Relaxed structures from a DFT study of the aqueous equilibrium [La(H2PO4)(H2O)8]²⁺ ⇌ [La(HPO4)(H2O)7]⁺ + H2O + H⁺; ligand, in any protonation state: phosphate

They can include metastable forms and fragments. Learned potentials proposed many of the starting structures.

A dissolved species (12 H, 1 La, 9 O and 1 P atoms, charge +2, singlet), relaxed in B3LYP-D4 in a continuum of water:
23
pbc="F F F"
La -0.316 0.666 0.699
O -1.338 -0.048 -1.424
P -0.746 -0.615 -2.693
O 0.438 0.085 -3.274
O -0.399 -2.141 -2.3
O -1.852 -0.707 -3.841
O 1.399 1.457 -1.082
O -0.852 2.891 1.942
O -1.344 -0.48 2.797
O 0.438 -1.811 0.433
O 1.918 0.714 2.03
H 0.274 -2.134 -0.477
H -1.388 0.003 3.637
H -0.388 3.095 2.769
H 2.345 1.314 -0.923
H 1.94 0.253 2.884
H -1.044 -1.375 3.026
H 1.195 1.018 -1.947
H 1.357 -2.044 0.638
H -2.688 -1.128 -3.574
H -1.773 3.164 2.085
H 2.738 0.459 1.577
H 0.087 -2.637 -2.982

A dissolved species with 12 outer waters (42 H, 1 La, 24 O and 1 P atoms, charge +2, singlet), relaxed in B3LYP-D4 in a continuum of water:
68
pbc="F F F"
La 0.997 -0.408 0.823
O 0.231 -1.932 -1.061
P -0.359 -1.683 -2.423
O -0.629 -3.041 -3.186
O 0.457 -0.792 -3.33
O -1.8 -1.037 -2.151
O -0.879 -1.957 1.856
O 3.336 -0.925 -0.332
O 1.305 1.132 -1.428
O 2.168 -1.029 3.096
O -0.217 1.082 2.681
O 1.766 -3.08 0.89
O 2.692 1.469 1.432
O -1.397 0.606 0.035
H -1.181 -3.702 -2.652
H -2.323 -0.72 -2.968
H -1.409 -1.469 2.504
H -1.534 -2.246 1.17
H 3.929 -0.159 -0.28
H 3.268 -1.12 -1.304
H 1.013 0.6 -2.201
H 0.67 1.875 -1.329
H 2.03 -0.334 3.781
H 1.864 -1.858 3.497
H -1.159 0.841 2.812
H 0.237 1.04 3.555
H 2.704 -3.036 0.646
H 1.302 -3.217 0.042
H 3.174 1.853 0.666
H 2.63 2.167 2.12
H -1.214 1.529 -0.259
H -1.665 0.116 -0.772
O -3.058 -0.224 -4.258
H -2.286 0.06 -4.816
H -3.57 0.583 -4.093
O -2.788 -2.644 0.006
H -2.658 -1.981 -0.7
H -3.572 -2.34 0.527
O 3.116 -1.417 -2.998
H 3.672 -0.808 -3.506
H 2.187 -1.16 -3.21
O -0.026 3.707 1.963
H -0.191 2.769 2.243
H -0.744 4.226 2.358
O 3.821 2.095 -1.006
H 2.94 1.808 -1.348
H 3.928 3.014 -1.293
O 1.576 1.107 4.733
H 1.468 1.157 5.694
H 1.929 1.98 4.439
O -2.117 -4.657 -1.741
H -2.437 -4.06 -1.022
H -1.597 -5.342 -1.293
O -0.717 0.281 -5.532
H -0.216 -0.075 -4.755
H -0.461 1.213 -5.597
O -4.671 -1.625 1.7
H -5.481 -1.258 1.316
H -4.122 -0.842 1.946
O 2.306 3.381 3.394
H 1.501 3.746 2.957
H 2.899 4.128 3.562
O -0.488 3.091 -0.671
H -0.981 3.766 -1.16
H -0.316 3.461 0.23
O -2.929 0.462 2.254
H -3.427 1.284 2.384
H -2.496 0.551 1.366

A dissolved species with 12 outer waters (42 H, 1 La, 24 O and 1 P atoms, charge +2, singlet), relaxed in B3LYP-D4 in a continuum of water:
68
pbc="F F F"
La 0.003 0.257 0.383
O -1.212 -1.158 -1.361
P -2.018 -0.805 -2.593
O -2.216 -2.087 -3.49
O -1.505 0.37 -3.396
O -3.508 -0.472 -2.11
O -1.301 -1.071 2.338
O 1.763 -0.231 -1.578
O -0.366 2.054 -1.535
O 1.658 0.219 2.493
O -0.76 2.297 1.987
O 0.822 -2.214 0.617
O 1.893 2.258 0.335
O -2.715 0.887 0.302
H -1.36 -2.599 -3.698
H -3.897 0.303 -2.609
H -1.973 -0.469 2.728
H -1.802 -1.743 1.808
H 2.652 0.095 -1.309
H 1.585 0.123 -2.488
H -0.818 1.575 -2.268
H -1.008 2.712 -1.195
H 1.727 1.117 2.884
H 1.346 -0.383 3.21
H -1.464 1.996 2.598
H -0.02 2.641 2.532
H 1.446 -2.541 1.309
H 1.116 -2.622 -0.224
H 2.744 1.839 0.057
H 1.608 2.793 -0.423
H -2.753 1.833 0.047
H -3.16 0.398 -0.416
O -4.013 1.701 -3.577
H -4.104 2.507 -3.044
H -3.052 1.612 -3.741
O 1.717 2.943 2.952
H 2.217 3.632 3.414
H 1.976 2.974 2.003
O 4.042 0.742 -0.409
H 4.894 1.026 -0.771
H 4.236 0.179 0.383
O 2.549 -3.064 2.588
H 1.976 -2.673 3.281
H 3.235 -2.386 2.419
O -2.101 3.573 -0.027
H -2.49 4.455 0.063
H -1.601 3.388 0.802
O -0.026 -3.363 -4.034
H -0.173 -4.32 -4.082
H 0.616 -3.232 -3.287
O 1.11 0.44 -4.115
H 1.305 1.346 -4.396
H 0.134 0.422 -3.951
O 0.628 -1.72 4.114
H 0.366 -1.614 5.041
H -0.192 -1.604 3.57
O -3.006 0.975 2.993
H -3.839 1.075 3.476
H -3.228 0.955 2.033
O -2.436 -2.764 0.531
H -3.392 -2.66 0.415
H -2.033 -2.25 -0.209
O 1.671 -2.894 -1.959
H 1.816 -1.912 -1.91
H 2.552 -3.288 -2.047
O 4.108 -0.76 1.869
H 4.77 -0.483 2.521
H 3.259 -0.331 2.152

A dissolved species with 12 outer waters (40 H, 1 La, 23 O and 1 P atoms, charge +2, singlet), relaxed in B3LYP-D4 in a continuum of water:
65
pbc="F F F"
La -0.899 -0.31 0.2
O -0.107 1.938 -0.428
P 1.024 2.877 -0.115
O 2.342 2.119 -0.635
O 1.183 3.283 1.323
O 0.892 4.179 -1.014
O -0.173 -2.89 0.169
O -0.695 -0.237 -2.433
O -2.94 -1.718 -0.954
O 1.739 -0.575 -0.161
O -2.467 -1.352 2.071
O -0.184 0.96 2.379
O -2.913 1.367 -0.063
H 3.234 2.565 -0.436
H 0.542 3.953 -1.935
H -0.915 -3.437 0.513
H 0.584 -2.984 0.788
H -0.575 -1.177 -2.695
H 0.138 0.225 -2.704
H -3.024 -1.63 -1.916
H -3.762 -1.339 -0.568
H 2.015 -1.021 -1
H 2.117 0.328 -0.227
H -2.569 -2.303 1.853
H -2.149 -1.32 3.013
H 0.356 0.405 2.99
H 0.34 1.767 2.186
H -2.912 1.639 -1.008
H -3.751 0.888 0.1
O -2.639 -3.837 0.803
H -3.125 -4.675 0.821
H -2.943 -3.345 0.011
O -0.006 -2.911 -2.574
H -0.072 -3.059 -1.6
H -0.324 -3.72 -3.001
O 1.704 0.944 -3.162
H 2.116 0.054 -3.147
H 2.028 1.367 -2.341
O 1.122 -0.887 3.933
H 1.524 -1.483 3.252
H 1.825 -0.676 4.566
O 1.996 -2.383 1.832
H 2.102 -1.676 1.147
H 2.842 -2.854 1.866
O -4.749 -0.526 0.741
H -4.125 -0.8 1.451
H -5.644 -0.686 1.073
O -0.051 3.378 -3.361
H -0.917 2.951 -3.167
H 0.536 2.627 -3.567
O 4.593 3.294 -0.074
H 5.305 2.665 0.117
H 4.351 3.699 0.8
O 2.419 -1.686 -2.581
H 1.628 -2.263 -2.717
H 3.196 -2.254 -2.684
O 3.514 4.364 2.173
H 2.632 3.976 1.935
H 3.762 3.943 3.01
O -2.386 1.905 -2.754
H -1.914 1.041 -2.797
H -3.066 1.869 -3.443
O -1.512 -1.264 4.598
H -0.536 -1.207 4.46
H -1.656 -2.087 5.089

A dissolved species with 12 outer waters (40 H, 1 La, 23 O and 1 P atoms, charge +2, singlet), relaxed in B3LYP-D4 in a continuum of water:
65
pbc="F F F"
La -0.697 0.093 1.073
O 0.133 2.359 0.56
P 1.381 3.14 0.891
O 2.578 2.287 0.224
O 1.676 3.395 2.334
O 1.362 4.522 0.103
O -0.135 -2.179 2.312
O -0.461 -0.087 -1.544
O -2.517 -1.688 0.522
O 1.935 -0.397 0.525
O -2.396 0.415 3.068
O 0.704 0.825 3.227
O -2.773 1.479 0.258
H 3.509 2.625 0.408
H 1.018 4.415 -0.833
H -0.22 -2.868 1.606
H 0.802 -2.156 2.607
H -0.231 -1.014 -1.794
H 0.314 0.465 -1.829
H -2.055 -2.519 0.266
H -3.12 -1.426 -0.208
H 2.192 -0.803 -0.333
H 2.301 0.513 0.474
H -3.317 0.482 2.775
H -2.349 -0.405 3.625
H 1.433 0.182 3.344
H 1.127 1.699 3.08
H -2.55 2.157 -0.419
H -3.404 0.878 -0.196
O -0.994 -6.467 0.196
H -1.639 -6.808 -0.443
H -0.176 -6.951 -0.005
O -2.49 0.739 -3.13
H -1.705 0.383 -2.634
H -2.342 0.528 -4.064
O 2.682 -1.183 -2.048
H 2.474 -0.312 -2.44
H 3.602 -1.375 -2.288
O 0.391 3.986 -2.331
H -0.567 3.751 -2.221
H 0.423 4.666 -3.021
O 1.662 1.477 -2.325
H 2.113 1.703 -1.485
H 1.227 2.323 -2.568
O 0.396 -2.636 -2.125
H 1.317 -2.289 -2.194
H 0.186 -3.018 -2.991
O -1.998 -1.967 4.313
H -1.282 -2.164 3.661
H -1.558 -1.934 5.175
O -2.173 3.163 -1.917
H -2.865 3.809 -2.125
H -2.344 2.389 -2.51
O -4.15 -0.411 -1.29
H -5.091 -0.514 -1.495
H -3.716 -0.074 -2.108
O 4.998 3.19 0.698
H 5.285 3.006 1.608
H 5.676 2.781 0.137
O -0.709 -3.721 0.158
H -0.798 -4.702 0.126
H -0.244 -3.446 -0.665
O 2.412 -1.405 2.972
H 3.265 -1.786 3.224
H 2.489 -1.116 2.031

A dissolved species (17 H, 1 La, 12 O and 1 P atoms, charge +1, singlet), relaxed in B3LYP-D4 in a continuum of water:
31
pbc="F F F"
La -0.439 -0.318 -0.257
O 1.384 1.429 -0.129
P 2.14 1.711 1.183
O 3.133 0.601 1.484
O 2.952 3.109 0.991
O 1.153 2.008 2.31
O -1.02 -2.784 0.531
O -0.177 -0.416 2.409
O 1.838 -1.578 0.46
O -1.431 1.499 -1.927
O -1.454 -1.564 -2.369
O -3.044 -0.454 0.263
O 1.277 -0.096 -2.337
O -1.28 1.952 1.003
H -3.577 0.244 -0.15
H 2.404 -0.849 0.837
H -0.884 -1.511 -3.153
H 1.769 0.551 -1.788
H -0.475 2.144 1.549
H -1.812 2.206 -1.381
H 0.399 -1.136 2.705
H -0.228 -3.302 0.75
H 3.666 3.048 0.336
H -1.991 1.792 1.642
H -3.482 -1.284 0.015
H 0.325 0.417 2.594
H -2.153 1.2 -2.501
H 2.328 -1.908 -0.308
H -1.546 -3.355 -0.051
H 1.876 -0.849 -2.449
H -1.651 -2.508 -2.264

A dissolved species (15 H, 1 La, 11 O and 1 P atoms, charge +1, singlet), relaxed in B3LYP-D4 in a continuum of water:
28
pbc="F F F"
La -0.299 -0.307 -0.409
O 1.33 1.496 -0.031
P 1.974 1.745 1.348
O 3.045 0.705 1.635
O 2.667 3.218 1.309
O 0.894 1.868 2.419
O -0.777 -2.907 -0.069
O -0.251 -0.689 2.262
O 2.007 -1.451 0.314
O -0.995 1.306 -2.368
O -2.916 -0.721 -0.35
O 0.523 -1.35 -2.676
O -1.437 1.768 0.88
H -3.497 -0.012 -0.666
H 2.5 -0.733 0.803
H 0.477 -2.313 -2.782
H -0.712 1.964 1.525
H -1.666 0.98 -2.989
H 0.126 0.179 2.549
H 0.018 -3.444 0.079
H 3.437 3.261 0.719
H -2.203 1.522 1.42
H -3.262 -1.535 -0.75
H -1.144 -0.714 2.637
H -1.319 2.172 -2.075
H 2.563 -1.672 -0.448
H -1.258 -3.357 -0.782
H 0.175 -0.982 -3.504

A dissolved species (13 H, 1 La, 10 O and 1 P atoms, charge +1, singlet), relaxed in B3LYP-D4 in a continuum of water:
25
pbc="F F F"
La -0.192 0.055 -0.35
O -0.95 1.589 1.525
P -1.376 0.504 2.526
O -1.352 -0.819 1.737
O -2.608 0.761 3.341
O -0.073 0.457 3.54
O -1.748 1.599 -1.842
O 1.841 -0.517 -1.959
O 1.08 2.329 -0.79
O 1.823 0.051 1.431
O -1.912 -1.403 -1.702
O 0.483 -2.495 -0.094
H 1.399 0.131 2.312
H 1.763 -1.3 -2.528
H -1.664 -2.327 -1.865
H 1.443 2.462 -1.68
H 1.432 -2.689 -0.149
H -1.446 2.515 -1.947
H -0.187 -0.166 4.277
H 0.203 -2.847 0.766
H 1.825 2.483 -0.187
H 2.163 0.191 -2.538
H 2.303 -0.792 1.455
H -2.266 -1.077 -2.544
H -1.987 1.304 -2.735

A dissolved species (11 H, 1 La, 9 O and 1 P atoms, charge +1, singlet), relaxed in B3LYP-D4 in a continuum of water:
22
pbc="F F F"
La -0.043 0.159 0.45
O -2.062 -1.271 -0.093
P -1.322 -2.404 -0.823
O 0.175 -2.151 -0.555
O -1.575 -2.002 -2.404
O -1.803 -3.805 -0.602
O 0.576 2.685 0.117
O -1.888 1.116 2.047
O 2.462 -0.079 -0.268
O -0.503 0.64 -2.127
O 1.276 0.089 2.718
H 2.226 0.288 2.709
H 2.915 0.721 -0.581
H 0.286 0.853 -2.651
H -1.646 1.64 2.826
H 1.297 3.059 0.65
H -1.222 -2.659 -3.026
H -0.851 -0.196 -2.504
H 0.728 3.01 -0.784
H -2.584 0.51 2.347
H 2.638 -0.755 -0.942
H 0.921 0.551 3.494

A dissolved species (13 H, 1 La, 10 O and 1 P atoms, charge +1, singlet), relaxed in B3LYP-D4 in a continuum of water:
25
pbc="F F F"
La -0.336 0.317 -0.457
O -1.254 -0.829 1.453
P -0.764 -1.955 2.39
O 0.539 -1.298 3.185
O -0.132 -3.089 1.596
O -1.779 -2.345 3.43
O 1.9 0.756 -1.773
O 0.43 -2.15 -0.783
O 0.007 2.791 0.362
O 1.695 0.283 1.223
O -1.081 -0.372 -2.868
O -2.602 1.548 -0.935
H 0.893 3.029 0.679
H 1.416 -0.273 1.989
H 1.368 -2.281 -0.989
H -0.542 -1.026 -3.341
H 1.833 1.089 -2.682
H -2.785 2.374 -0.459
H 0.27 -0.711 3.911
H 2.503 -0.129 0.883
H -0.271 3.527 -0.206
H -2.866 1.714 -1.854
H 2.574 1.307 -1.346
H 0.273 -2.592 0.112
H -1.29 0.315 -3.521

A dissolved species (17 H, 1 La, 12 O and 1 P atoms, charge +1, singlet), relaxed in B3LYP-D4 in a continuum of water:
31
pbc="F F F"
La -0.51 -0.357 -0.198
O 1.29 1.431 -0.186
P 2.136 1.71 1.071
O 3.165 0.612 1.285
O 2.911 3.123 0.84
O 1.225 1.98 2.266
O -1.227 -2.764 0.702
O -0.066 -0.443 2.451
O 1.817 -1.573 0.337
O -1.541 1.277 -2.024
O -1.176 -1.964 -2.186
O -3.143 -0.387 0.231
O 1.143 -0.037 -2.381
O -1.294 1.892 1.084
H -3.651 0.315 -0.203
H 2.405 -0.843 0.68
H -1.208 -1.555 -3.066
H 1.599 0.607 -1.792
H -0.468 2.102 1.589
H -1.736 2.162 -1.677
H 0.552 -1.148 2.699
H -0.961 -2.939 1.619
H 3.588 3.077 0.145
H -1.974 1.737 1.757
H -3.59 -1.213 -0.015
H 0.432 0.403 2.59
H -0.887 1.42 -2.727
H 2.259 -1.905 -0.459
H -0.862 -3.505 0.191
H 1.778 -0.756 -2.522
H -2.007 -2.457 -2.102

A dissolved species (15 H, 1 La, 11 O and 1 P atoms, charge +1, singlet), relaxed in B3LYP-D4 in a continuum of water:
28
pbc="F F F"
La -0.091 -0.444 -0.13
O 0.302 1.701 1.458
P -1.114 2.275 1.256
O -1.923 1.183 0.542
O -1.735 2.91 2.464
O -0.978 3.418 0.072
O -2.014 -2.014 0.789
O 0.427 -0.788 2.515
O 0.894 -2.89 0.187
O 0.107 1.639 -1.812
O 1.309 -1.187 -2.278
O -1.749 -0.973 -2.137
O 2.415 0.425 0.147
H 1.026 -3.205 1.095
H -0.184 2.442 -1.327
H 3.03 -0.15 0.628
H 2.104 -0.654 -2.439
H 0.505 0.189 2.572
H -2.669 -1.529 1.316
H -1.804 -0.266 -2.799
H -1.718 -2.739 1.362
H 1.31 -1.133 2.717
H -0.518 4.222 0.365
H 0.814 -1.157 -3.112
H 1.021 1.818 -2.082
H 1.724 -3.086 -0.276
H -2.666 -1.141 -1.869
H 2.175 1.133 0.775

A dissolved species (13 H, 1 La, 10 O and 1 P atoms, charge +1, singlet), relaxed in B3LYP-D4 in a continuum of water:
25
pbc="F F F"
La -0.314 -0.307 0.041
O 3.583 -0.563 -1.088
P 2.819 0.05 0.059
O 1.824 1.149 -0.358
O 3.946 0.697 1.031
O 1.985 -0.965 0.867
O -2.753 0.365 0.844
O 0.063 1.731 1.717
O -0.899 -1.823 2.099
O -1.023 1.645 -1.557
O 1.006 -1.451 -1.995
O -2.01 -1.718 -1.381
H 3.571 1.121 1.821
H -3.21 1.051 0.332
H -2.846 0.637 1.771
H -0.576 2.46 1.67
H 0.844 2.033 1.212
H -0.197 -2.41 2.424
H -1.697 -2.374 2.054
H -1.837 2.128 -1.346
H -0.339 2.326 -1.662
H 1.97 -1.258 -1.928
H 0.74 -1.137 -2.873
H -1.735 -2.004 -2.267
H -2.915 -1.384 -1.487
